Relaxed surfaces of AuNa15Mo8O32 (C2/m)

Miller indices refer to the conventional cell with roughly a = 12.8 Å, b = 13.1 Å, c = 9.0 Å, beta = 89.7°. A slab's termination, or an adsorbate's site, needn't be the most stable one. Unless it was free, the lattice is the bulk crystal's, which may come from another functional.

A (001) slab (2 Au, 16 Mo, 30 Na and 64 O atoms), relaxed in r2SCAN with the first 68 atoms held:
112
Lattice="9.1797 0 0 -0.2264 9.1769 0 0 0 32.7596" pbc="T T F"
O 6.822 4.553 11.735
O 4.383 6.932 11.735
O 8.999 2.685 11.785
O 2.462 9.063 11.785
Au 0 0 11.895
Na 2.204 2.259 11.938
Na 4.477 4.588 11.895
Na 6.75 6.918 11.852
O 6.491 0.114 12.004
O -0.046 6.492 12.004
O 4.57 2.245 12.055
O 2.131 4.624 12.055
Mo 5.576 1.18 13.058
Mo 1.043 5.604 13.058
O 6.7 2.164 14.031
O 1.998 6.751 14.031
O 8.816 9.037 14.001
O 4.598 0.14 14.116
Na 9.085 2.259 14.115
O 0.026 4.6 14.116
Na 6.765 4.552 14.093
Na 4.383 6.875 14.093
Na 2.034 9.138 14.115
O 6.783 6.953 14.23
O 2.301 2.359 14.299
O 4.334 4.442 14.28
Mo 7.829 8.024 15.155
Mo 3.323 3.406 15.302
O 8.888 7.064 16.187
O 6.842 9.059 16.187
O 4.374 2.388 16.309
O 2.279 4.432 16.309
Na 6.771 2.313 16.38
Na 9.048 4.569 16.38
Na 2.145 6.826 16.38
Na 4.345 9.158 16.38
O 6.636 4.706 16.451
O 4.541 6.75 16.451
O 2.073 0.079 16.573
O 0.028 2.075 16.573
Mo 5.592 5.732 17.457
Mo 1.087 1.114 17.605
O 2.132 2.186 18.529
O 4.582 4.697 18.48
O 6.614 6.78 18.461
Na 6.881 0 18.645
O 8.89 4.538 18.643
Na -0.169 6.879 18.645
O 4.318 8.999 18.643
Na 4.532 2.264 18.666
O 6.918 2.387 18.729
Na 2.151 4.587 18.666
O 2.216 6.974 18.729
O 0.099 0.102 18.759
Mo 7.873 3.535 19.702
Mo 3.34 7.958 19.702
O 6.785 4.514 20.704
O 4.346 6.894 20.704
O 8.962 2.646 20.755
Na 6.712 6.88 20.822
O 2.425 9.024 20.755
Na 2.166 2.22 20.907
Na 4.439 4.55 20.865
Au 8.916 9.138 20.865
O 6.454 0.075 20.974
O 4.533 2.206 21.025
O 2.094 4.586 21.025
O -0.084 6.454 20.974
O 6.781 4.975 7.348
O 4.807 6.901 7.348
Na 7.43 2.986 7.519
Na 2.802 7.501 7.519
O 2.115 0.22 7.644
O 0.167 2.12 7.644
Mo 5.74 5.883 8.411
Mo 1.184 1.214 8.711
O 4.653 4.769 9.322
O 6.75 6.919 9.482
O 2.27 2.326 9.584
Na 6.884 0.064 9.731
Na 4.603 2.275 9.718
O 6.953 2.438 9.711
O 8.91 4.56 9.673
Na 2.161 4.658 9.718
Na -0.106 6.883 9.731
O 2.266 7.011 9.711
O 4.339 9.02 9.673
O 0.147 0.151 9.805
Mo 7.908 3.572 10.731
Mo 3.376 7.994 10.731
Mo 5.544 1.147 22.027
Mo 1.01 5.57 22.027
O 6.68 2.137 22.942
O 1.971 6.73 22.942
O 8.867 9.088 22.942
Na 9.038 2.28 23.045
Na 6.761 4.49 23.04
Na 4.322 6.87 23.04
Na 2.056 9.092 23.045
O 4.602 0.125 23.17
O 4.41 4.52 23.25
O 0.012 4.603 23.17
O 6.754 6.922 23.298
O 2.311 2.369 23.413
Mo 7.866 8.063 24.098
Mo 3.401 3.486 24.32
O 8.951 7.215 25.152
O 6.992 9.126 25.152
Na 5.202 0.613 25.312
Na 0.484 5.216 25.312
O 4.454 2.583 25.376
O 2.473 4.516 25.376

A (100) slab (2 Au, 16 Mo, 30 Na and 64 O atoms), relaxed in r2SCAN:
112
Lattice="8.9699 0 0 0 13.1411 0 0 0 27.6408" pbc="T T F"
O 1.724 3.363 7.342
O 2.646 0.026 7.436
Na 3.86 3.455 7.409
Na 0.438 13.127 7.406
O 2.504 6.456 7.539
O 2.023 9.635 7.527
O 8.662 1.871 8.545
O 8.874 11.243 8.517
Mo 0.761 3.302 8.785
Mo 0.955 9.798 8.845
O 4.389 1.668 8.913
O 8.736 4.749 8.922
O 4.444 4.973 8.943
Mo 3.436 0.151 8.963
Mo 3.422 6.486 8.974
O 4.489 7.907 8.995
O 8.868 8.378 8.977
O 4.578 11.97 9.135
Na 6.678 8.172 9.279
Na 6.796 11.433 9.311
Na 6.629 1.644 9.412
Na 6.606 4.968 9.39
O 1.839 3.17 10.213
O 2.169 0.085 10.288
Na 4.272 9.816 10.314
O 1.951 9.962 10.348
O 2.33 6.507 10.403
Na 0.022 6.564 10.413
Au 0.098 0.001 10.58
Na 4.295 3.356 10.603
O 6.692 3.294 10.898
O 6.535 6.581 10.932
O 6.683 9.822 10.854
O 6.955 13.097 10.885
O 4.65 1.381 12.045
Na 2.112 1.651 12.116
Na 2.077 4.913 12.133
Na 2.091 8.252 12.064
Na 2.141 11.5 12.086
O 4.67 11.684 12.148
O 8.711 4.87 12.232
O 8.702 8.266 12.225
Mo 5.694 13.108 12.223
O 4.449 5.095 12.257
Mo 5.442 6.571 12.326
O 4.444 8.03 12.265
Mo 7.692 9.715 12.323
O 8.748 2.003 12.446
Mo 7.709 3.414 12.359
O 8.726 11.129 12.423
O 2.37 0 13.825
O 6.531 0.016 13.764
Na 8.936 0.001 13.794
O 6.668 3.4 13.796
O 6.408 6.57 13.816
Na 8.812 6.571 13.847
O 6.658 9.736 13.774
Na 4.385 9.864 13.764
O 2.11 9.971 13.845
O 2.12 3.166 13.867
Na 4.393 3.294 13.877
O 2.247 6.586 13.877
O 0.052 4.559 15.218
O 0.03 8.573 15.195
Mo 3.336 0 15.315
Mo 1.086 3.144 15.318
Mo 1.069 9.985 15.281
O 4.334 1.459 15.376
O 0.076 1.695 15.416
Mo 3.084 6.538 15.418
O 0.067 11.441 15.409
O 4.329 11.666 15.383
O 4.108 5.113 15.493
Na 6.666 8.221 15.525
Na 6.701 11.483 15.508
Na 6.686 1.681 15.577
Na 6.637 4.929 15.554
O 4.128 7.951 15.596
O 2.242 0.011 16.709
O 2.086 9.865 16.743
O 2.095 3.252 16.787
O 1.822 6.526 16.756
Na 4.483 9.926 17.038
Au 8.68 6.572 17.061
O 6.448 13.078 17.238
Na 8.755 13.135 17.228
Na 4.505 3.245 17.327
O 6.826 3.392 17.293
O 6.609 6.655 17.353
O 6.939 9.74 17.428
Na 2.148 8.214 18.229
Na 1.981 4.862 18.33
Na 2.171 11.539 18.251
Na 2.099 1.601 18.361
O 4.2 5.399 18.505
O 4.289 1.336 18.646
O 8.88 1.807 18.664
Mo 5.342 6.722 18.678
O 4.389 8.239 18.727
O 0.042 11.32 18.719
O 4.334 11.544 18.698
Mo 5.356 13.056 18.666
Mo 7.823 3.228 18.795
Mo 8.017 9.872 18.856
O 8.874 4.673 19.124
O 0.116 8.442 19.096
O 6.755 3.065 20.114
O 6.273 13.026 20.101
O 6.132 6.596 20.205
Na 8.34 6.556 20.235
Na 4.918 10.025 20.232
O 7.053 9.933 20.299

A (001) slab (2 Au, 16 Mo, 30 Na and 64 O atoms), relaxed in r2SCAN with the first 74 atoms held:
112
Lattice="9.1797 0 0 -0.2264 9.1769 0 0 0 34.6666" pbc="T T F"
Na 6.919 0.039 11.775
Na 4.57 2.302 11.796
Na 2.189 4.625 11.796
O 8.927 4.577 11.774
Na -0.132 6.918 11.775
O 4.355 9.037 11.774
O 0.137 0.14 11.889
O 6.955 2.426 11.859
O 2.253 7.013 11.859
Mo 7.911 3.573 12.832
Mo 3.377 7.997 12.832
O 6.822 4.553 13.835
O 4.383 6.932 13.835
O 8.999 2.685 13.885
O 2.462 9.063 13.885
Au 0 0 13.995
Na 2.204 2.259 14.038
Na 4.477 4.588 13.995
Na 6.75 6.918 13.952
O 6.491 0.114 14.104
O -0.046 6.492 14.104
O 4.57 2.245 14.155
O 2.131 4.624 14.155
Mo 5.576 1.18 15.158
Mo 1.043 5.604 15.158
O 6.7 2.164 16.131
O 1.998 6.751 16.131
O 8.816 9.037 16.101
O 4.598 0.14 16.216
Na 9.085 2.259 16.215
O 0.026 4.6 16.216
Na 6.765 4.552 16.193
Na 4.383 6.875 16.193
Na 2.034 9.138 16.215
O 6.783 6.953 16.33
O 2.301 2.359 16.399
O 4.334 4.442 16.38
Mo 7.829 8.024 17.255
Mo 3.323 3.406 17.402
O 8.888 7.064 18.287
O 6.842 9.059 18.287
O 4.374 2.388 18.409
O 2.279 4.432 18.409
Na 6.771 2.313 18.48
Na 9.048 4.569 18.48
Na 2.145 6.826 18.48
Na 4.345 9.158 18.48
O 6.636 4.706 18.551
O 4.541 6.75 18.551
O 2.073 0.079 18.673
O 0.028 2.075 18.673
Mo 5.592 5.732 19.557
Mo 1.087 1.114 19.705
O 2.132 2.186 20.629
O 4.582 4.697 20.58
O 6.614 6.78 20.561
Na 6.881 0 20.745
O 8.89 4.538 20.743
Na -0.169 6.879 20.745
O 4.318 8.999 20.743
Na 4.532 2.264 20.766
O 6.918 2.387 20.829
Na 2.151 4.587 20.766
O 2.216 6.974 20.829
O 0.099 0.102 20.859
Mo 7.873 3.535 21.802
Mo 3.34 7.958 21.802
O 6.785 4.514 22.804
O 4.346 6.894 22.804
O 8.962 2.646 22.855
Na 6.712 6.88 22.922
O 2.425 9.024 22.855
Na 4.439 4.55 22.965
Au 8.916 9.138 22.965
O 4.339 4.447 7.518
O 2.368 2.428 7.638
Mo 3.385 3.469 8.558
Na 4.23 0.167 9.407
Na 0.063 4.233 9.407
O 4.526 2.39 9.515
Na 6.726 2.79 9.512
O 2.278 4.584 9.515
O 6.985 5.043 9.506
Na 2.624 6.793 9.512
O 4.87 7.107 9.506
O 9.057 1.966 9.71
O 1.742 9.103 9.71
Mo 5.842 5.988 10.472
Mo 1.069 1.096 10.668
O 4.789 4.909 11.406
O 2.148 2.201 11.532
O 6.814 6.985 11.591
Na 2.094 2.147 22.949
O 4.378 2.304 23.103
O 2.195 4.433 23.103
O 6.249 0.134 23.455
O -0.021 6.25 23.455
Mo 5.293 1.353 24.3
Mo 1.222 5.325 24.3
O 8.861 9.082 24.978
O 6.358 2.482 25.16
Na 7.274 4.642 25.163
O 2.324 6.417 25.16
O 6.624 6.79 25.204
Na 4.461 7.386 25.163
Na 8.581 2.096 25.265
Na 1.884 8.63 25.265
O 4.163 0.498 25.362
O 0.395 4.174 25.362
Mo 7.753 7.947 26.011
O 8.83 7.045 26.99
O 6.825 9.001 26.99

A (110) slab (2 Au, 16 Mo, 30 Na and 64 O atoms), relaxed in r2SCAN with the first 82 atoms held:
112
Lattice="8.9699 0 0 0.0385 9.1796 0 0 0 35.2731" pbc="T T F"
O 4.63 0.179 11.719
O 2.099 2.697 11.797
O 6.616 7.246 11.838
Na 2.172 0.312 11.893
O 0.132 4.835 11.869
Na 6.743 4.846 11.917
Na 8.994 7.202 11.883
O 6.794 2.46 12.04
Na 4.447 2.617 11.956
O 4.385 5.013 12.031
O 2.384 7.095 11.993
O 8.811 0.407 12.308
Mo 3.379 6.069 13.045
Mo 7.759 1.5 13.192
O 2.348 5.063 14.076
O 4.385 7.108 14.075
O 2.163 0.191 14.234
Na 4.427 0.34 14.212
O 6.692 0.488 14.191
Na 2.151 2.632 14.185
O 8.761 2.585 14.176
Na 8.931 4.93 14.212
Na 6.743 7.227 14.24
O 0.132 7.274 14.249
O 4.508 2.751 14.35
O 6.545 4.796 14.349
Mo 1.134 8.359 15.232
Mo 5.514 3.791 15.38
O 0.043 0.272 16.116
O 6.509 2.764 16.432
O 4.508 4.846 16.394
O 2.099 7.399 16.384
Na 6.682 0.368 16.532
Na 8.869 2.657 16.542
Na 2.151 5.014 16.508
Na 4.447 7.242 16.469
O 2.277 2.613 16.587
O 8.761 5.024 16.556
O 6.794 7.162 16.628
O 4.224 0.501 16.706
Mo 7.759 6.034 17.615
Mo 3.192 1.564 17.662
O 2.03 0.581 18.669
O 4.224 2.546 18.701
O 6.692 5.06 18.652
O 8.811 6.945 18.686
Au 8.893 0.453 18.801
Na 6.682 2.723 18.83
Na 4.427 5.043 18.801
Na 2.172 7.363 18.771
O 6.786 0.325 18.932
O 0.043 3.141 18.915
O 2.163 5.025 18.95
O 4.63 7.54 18.9
Mo 5.662 8.522 19.939
Mo 1.096 4.052 19.986
O 4.592 0.405 20.896
O 2.06 2.924 20.974
O 0.093 5.062 21.046
O 6.578 7.473 21.015
Na 2.134 0.538 21.069
Na 4.408 2.843 21.133
Na 6.704 5.072 21.093
Na 8.955 7.429 21.06
O 6.756 2.687 21.217
O 4.347 5.24 21.208
O 2.346 7.321 21.17
O 8.773 0.634 21.485
Mo 3.34 6.295 22.222
Mo 7.72 1.727 22.369
O 2.309 5.289 23.253
O 4.347 7.335 23.252
O 2.124 0.418 23.41
Na 4.389 0.566 23.389
O 6.653 0.715 23.368
O 8.723 2.811 23.353
Na 2.112 2.859 23.362
Na 8.893 5.156 23.389
O 0.093 7.501 23.426
Na 6.704 7.453 23.417
O 4.469 2.977 23.527
O 6.507 5.023 23.526
O 3.129 1.87 7.179
O 4.799 0.112 8.582
Mo 3.54 1.301 8.725
O 2.109 0.372 9.513
Au 0.114 0.064 9.565
O 4.367 2.626 9.636
Na 2.481 7.192 9.629
Na 6.763 2.086 9.674
Na 4.232 4.838 9.663
O 8.921 2.904 9.801
O 2.033 4.876 9.771
O 7.132 9.015 9.845
O 4.764 7.034 9.883
Mo 5.707 8.257 10.722
Mo 1.082 3.792 10.799
Mo 1.112 8.597 24.427
Mo 5.479 3.987 24.567
O 0.14 0.571 25.381
O 2.218 7.7 25.464
O 6.395 2.85 25.559
O 4.356 4.927 25.551
Na 8.594 2.941 25.736
O 8.864 5.182 25.717
Na 2.105 5.497 25.709
Na 4.499 7.135 25.685
O 6.721 7.445 25.72
Na 6.924 0.511 25.753
Mo 7.799 6.318 26.705
O 6.784 5.357 27.702
O 8.824 7.287 27.686
